Relaxed surfaces of Hf5Si3 (P63/mcm)

Miller indices refer to the conventional cell with roughly a = 7.8 Å, c = 5.5 Å. A slab's termination, or an adsorbate's site, needn't be the most stable one. Unless it was free, the lattice is the bulk crystal's, which may come from another functional.

A (0001) slab (20 Hf and 12 Si atoms), relaxed in r2SCAN with the first 16 atoms held:
32
Lattice="7.8596 0 0 -3.9298 6.8066 0 0 0 24.5989" pbc="T T F"
Hf 1.988 0 10.243
Si 4.79 0 10.243
Hf -0.994 1.721 10.243
Si 1.535 2.659 10.243
Si -2.395 4.148 10.243
Hf 2.936 5.085 10.243
Hf 3.93 2.269 11.614
Hf 0 4.538 11.614
Si 3.07 0 12.985
Hf 5.872 0 12.985
Hf 0.994 1.721 12.985
Si -1.535 2.659 12.985
Si 2.395 4.148 12.985
Hf -2.936 5.085 12.985
Hf 3.93 2.269 14.356
Hf 0 4.538 14.356
Si 3.021 0 7.491
Si -1.51 2.616 7.491
Si 2.419 4.191 7.491
Hf 5.87 0 7.669
Hf 0.995 1.723 7.669
Hf -2.935 5.084 7.669
Hf 3.93 2.269 8.677
Hf 0 4.538 8.677
Hf 1.962 0 15.563
Hf -0.981 1.699 15.563
Hf 2.949 5.108 15.563
Si 4.751 0 15.839
Si 1.554 2.692 15.839
Si -2.376 4.115 15.839
Hf 3.93 2.269 17.065
Hf 0 4.538 17.065

A (0001) slab (40 Hf and 24 Si atoms), relaxed in r2SCAN:
64
Lattice="7.8596 0 0 0 13.6132 0 0 0 25.9702" pbc="T T F"
Hf 0.052 9.164 7.539
Hf 3.982 11.255 7.539
Si 0.839 6.864 8.744
Si 4.769 13.556 8.744
Si 5.491 9.461 8.778
Si 1.561 10.959 8.778
Si 1.514 2.64 8.895
Si 5.443 4.166 8.895
Hf 6.879 1.669 9.04
Hf 2.949 5.138 9.04
Hf 2.946 8.559 9.037
Hf 6.876 11.861 9.037
Hf 1.931 0 9.086
Hf 5.86 6.807 9.086
Hf 3.934 2.229 10.025
Hf 0.004 4.577 10.025
Hf 7.854 9.087 10.243
Hf 3.924 11.333 10.243
Si 3.071 0.004 11.633
Hf 5.869 0.011 11.633
Si 6.315 2.679 11.565
Si 2.386 4.128 11.565
Hf 1.939 6.795 11.633
Si 7.001 6.803 11.633
Si 2.389 9.461 11.642
Si 6.318 10.959 11.642
Hf 0.982 1.719 11.66
Hf 4.911 5.088 11.66
Hf 4.922 8.521 11.668
Hf 0.992 11.898 11.668
Hf 3.935 2.279 12.95
Hf 0.005 4.528 12.95
Hf 7.854 9.085 13.02
Hf 3.924 11.334 13.02
Hf 6.868 1.715 14.302
Si 1.541 2.654 14.328
Si 5.471 4.152 14.328
Hf 2.938 5.092 14.302
Si 0.858 6.81 14.337
Hf 5.921 6.818 14.337
Hf 2.948 8.526 14.311
Hf 6.878 11.894 14.311
Hf 1.991 13.602 14.337
Si 4.788 13.61 14.337
Si 5.474 9.486 14.405
Si 1.544 10.934 14.405
Hf 3.935 2.28 15.728
Hf 0.006 4.526 15.728
Hf 7.856 9.036 15.945
Hf 3.926 11.384 15.945
Hf 5.929 0 16.884
Hf 0.984 1.752 16.933
Hf 4.913 5.054 16.933
Hf 1.999 6.806 16.884
Hf 4.91 8.475 16.93
Hf 0.981 11.944 16.93
Si 2.416 9.447 17.075
Si 6.346 10.973 17.075
Si 3.091 0.057 17.226
Si 6.298 2.654 17.192
Si 2.368 4.152 17.192
Si 7.02 6.749 17.226
Hf 3.877 2.358 18.431
Hf 7.807 4.449 18.431

A (11-22) slab (50 Hf and 30 Si atoms), relaxed in r2SCAN:
80
Lattice="9.5843 0 0 0 13.6132 0 0 0 25.2607" pbc="T T F"
Si 6.455 0 7.636
Hf 1.676 1.728 7.846
Hf 1.676 11.885 7.846
Si 5.815 4.152 7.911
Si 5.815 9.461 7.911
Hf 7.784 2.296 8
Hf 7.784 11.317 8
Hf 3.085 4.53 8.051
Hf 3.085 9.084 8.051
Si 0.393 4.103 8.301
Si 0.393 9.51 8.301
Hf 5.564 6.807 8.36
Hf 0.665 6.807 8.461
Si 9.349 0 8.665
Hf 4.736 1.726 8.739
Hf 4.736 11.887 8.739
Si 3.156 6.807 9.648
Hf 7.901 5.089 9.787
Hf 7.901 8.524 9.787
Si 2.677 2.677 10.177
Si 2.677 10.936 10.177
Hf 9.481 2.239 10.326
Hf 9.481 11.374 10.326
Hf 2.33 0 10.397
Hf 7.095 0 10.389
Hf 4.668 4.582 10.407
Hf 4.668 9.032 10.407
Si 6.735 2.669 10.58
Si 6.735 10.944 10.58
Hf 1.518 5.078 10.953
Hf 1.518 8.535 10.953
Si 6.242 6.807 11.07
Si 9.566 0 11.959
Hf 4.688 1.723 12.094
Hf 4.688 11.89 12.094
Si 9.018 4.135 12.346
Si 9.018 9.478 12.346
Hf 1.486 2.264 12.63
Hf 6.278 4.525 12.63
Hf 3.854 6.807 12.637
Hf 8.702 6.807 12.624
Hf 6.278 9.088 12.63
Hf 1.486 11.349 12.63
Si 3.539 4.135 12.915
Si 3.539 9.478 12.915
Hf 7.868 1.723 13.166
Hf 7.868 11.89 13.166
Si 2.99 0 13.301
Si 6.314 6.807 14.191
Hf 1.454 5.078 14.308
Hf 1.454 8.535 14.308
Si 5.822 2.669 14.681
Si 5.822 10.944 14.681
Hf 0.642 0 14.864
Hf 5.461 0 14.871
Hf 3.075 2.239 14.935
Hf 7.888 4.582 14.853
Hf 7.888 9.032 14.853
Hf 3.075 11.374 14.935
Si 0.295 2.677 15.083
Si 0.295 10.936 15.083
Hf 4.655 5.089 15.474
Hf 4.655 8.524 15.474
Si 9.4 6.807 15.613
Hf 7.821 1.726 16.522
Hf 7.821 11.887 16.522
Si 3.208 0 16.595
Hf 2.307 6.807 16.8
Hf 6.993 6.807 16.901
Si 2.579 4.103 16.96
Si 2.579 9.51 16.96
Hf 9.471 4.53 17.209
Hf 9.471 9.084 17.209
Hf 4.773 2.296 17.261
Si 6.742 4.152 17.349
Si 6.742 9.461 17.349
Hf 4.773 11.317 17.261
Hf 1.297 1.728 17.415
Hf 1.297 11.885 17.415
Si 6.102 0 17.625

A (10-12) slab (50 Hf and 30 Si atoms), relaxed in r2SCAN:
80
Lattice="7.8596 0 0 0 14.6766 0 0 0 27.1624" pbc="T T F"
Si 1.5 4.986 7.706
Si 2.43 12.325 7.706
Hf 7.746 7.091 8.009
Hf 4.043 14.43 8.009
Hf 6.999 4.002 8.227
Hf 4.79 11.34 8.227
Si 4.777 2.463 8.412
Si 7.012 9.802 8.412
Hf 1.993 2.586 8.683
Hf 4.003 5.088 8.739
Hf 1.937 9.925 8.683
Hf 7.787 12.426 8.739
Hf 6.872 0.953 9.284
Si 2.374 7.311 9.318
Hf 4.918 8.291 9.284
Si 1.556 14.65 9.318
Si 6.322 6.016 10.028
Si 5.468 13.354 10.028
Hf 0.969 5.166 10.505
Hf 2.961 12.505 10.505
Hf 3.887 0.924 10.582
Hf 0.042 8.262 10.582
Si 3.085 3.587 11.025
Si 0.845 10.925 11.025
Hf 5.86 3.586 11.094
Hf 5.929 10.924 11.094
Hf 3.906 6.2 11.41
Hf 0.024 13.538 11.41
Hf 0.987 2.01 11.683
Hf 2.943 9.348 11.683
Si 6.319 1.11 12.035
Si 5.471 8.448 12.035
Si 1.543 7.088 12.601
Si 2.387 14.426 12.601
Hf 6.866 6.206 12.956
Hf 4.924 13.545 12.956
Hf 3.931 1.99 13.154
Hf 7.858 9.329 13.154
Hf 1.993 4.612 13.581
Si 4.778 4.612 13.581
Hf 1.937 11.951 13.581
Si 7.011 11.951 13.581
Hf 3.931 7.234 14.008
Hf 7.858 14.573 14.008
Hf 6.866 3.018 14.206
Hf 4.924 10.357 14.206
Si 1.543 2.137 14.561
Si 2.387 9.475 14.561
Si 5.471 0.776 15.127
Si 6.319 8.115 15.127
Hf 0.987 7.215 15.479
Hf 2.943 14.553 15.479
Hf 3.906 3.025 15.752
Hf 0.024 10.363 15.752
Si 3.085 5.638 16.138
Hf 5.86 5.639 16.068
Si 0.845 12.976 16.138
Hf 5.929 12.977 16.068
Hf 0.042 0.962 16.58
Hf 3.887 8.301 16.58
Hf 0.969 4.058 16.658
Hf 2.961 11.397 16.658
Si 6.322 3.209 17.134
Si 5.468 10.547 17.134
Si 2.374 1.913 17.844
Si 1.556 9.252 17.844
Hf 4.918 0.934 17.879
Hf 6.872 8.272 17.879
Hf 4.003 4.137 18.424
Hf 7.787 11.475 18.424
Hf 1.993 6.638 18.479
Hf 1.937 13.977 18.479
Si 4.777 6.761 18.751
Si 7.012 14.1 18.751
Hf 6.999 5.223 18.935
Hf 4.79 12.561 18.935
Hf 7.746 2.133 19.154
Hf 4.043 9.472 19.154
Si 1.5 4.238 19.456
Si 2.43 11.577 19.456

A (10-11) slab (30 Hf and 18 Si atoms), relaxed in r2SCAN:
48
Lattice="7.8596 0 0 3.9298 8.7416 0 0 0 27.7882" pbc="T T F"
Hf 0.935 1.387 7.766
Si 6.331 0.441 8.124
Hf 3.892 6.85 8.157
Si 4.67 4.317 8.563
Hf 3.933 1.63 8.734
Hf 1.937 4.304 8.714
Si 6.276 8.155 8.995
Hf 6.857 2.981 9.62
Hf 8.845 7.351 9.669
Si 1.547 2.2 10.275
Hf 3.915 8.618 10.363
Hf 5.902 6.02 10.63
Si 3.087 5.994 10.66
Hf 3.923 3.36 11.049
Si 5.458 1.059 11.09
Hf 2.946 0.325 11.751
Hf 8.852 4.695 11.773
Si 6.324 3.968 12.364
Hf 7.842 1.628 12.48
Si 4.798 7.74 12.833
Hf 9.836 7.751 12.815
Hf 3.927 5.121 13.17
Si 2.388 2.779 13.29
Hf 4.914 2.048 13.861
Hf 6.876 6.419 13.927
Si 9.402 5.688 14.498
Hf 7.862 3.346 14.618
Hf 1.954 0.716 14.973
Si 6.992 0.727 14.955
Hf 3.948 6.839 15.308
Si 5.465 4.499 15.425
Hf 2.937 3.772 16.016
Hf 8.843 8.142 16.037
Hf 7.866 5.107 16.739
Si 6.332 7.408 16.698
Si 8.703 2.473 17.129
Hf 5.887 2.447 17.158
Hf 3.944 8.591 17.425
Si 10.242 6.267 17.513
Hf 2.944 1.116 18.119
Hf 4.933 5.486 18.168
Si 5.513 0.312 18.793
Hf 1.993 4.163 19.074
Hf 7.857 6.837 19.054
Si 7.12 4.15 19.225
Hf 7.898 1.617 19.632
Si 5.458 8.026 19.664
Hf 10.854 7.08 20.022
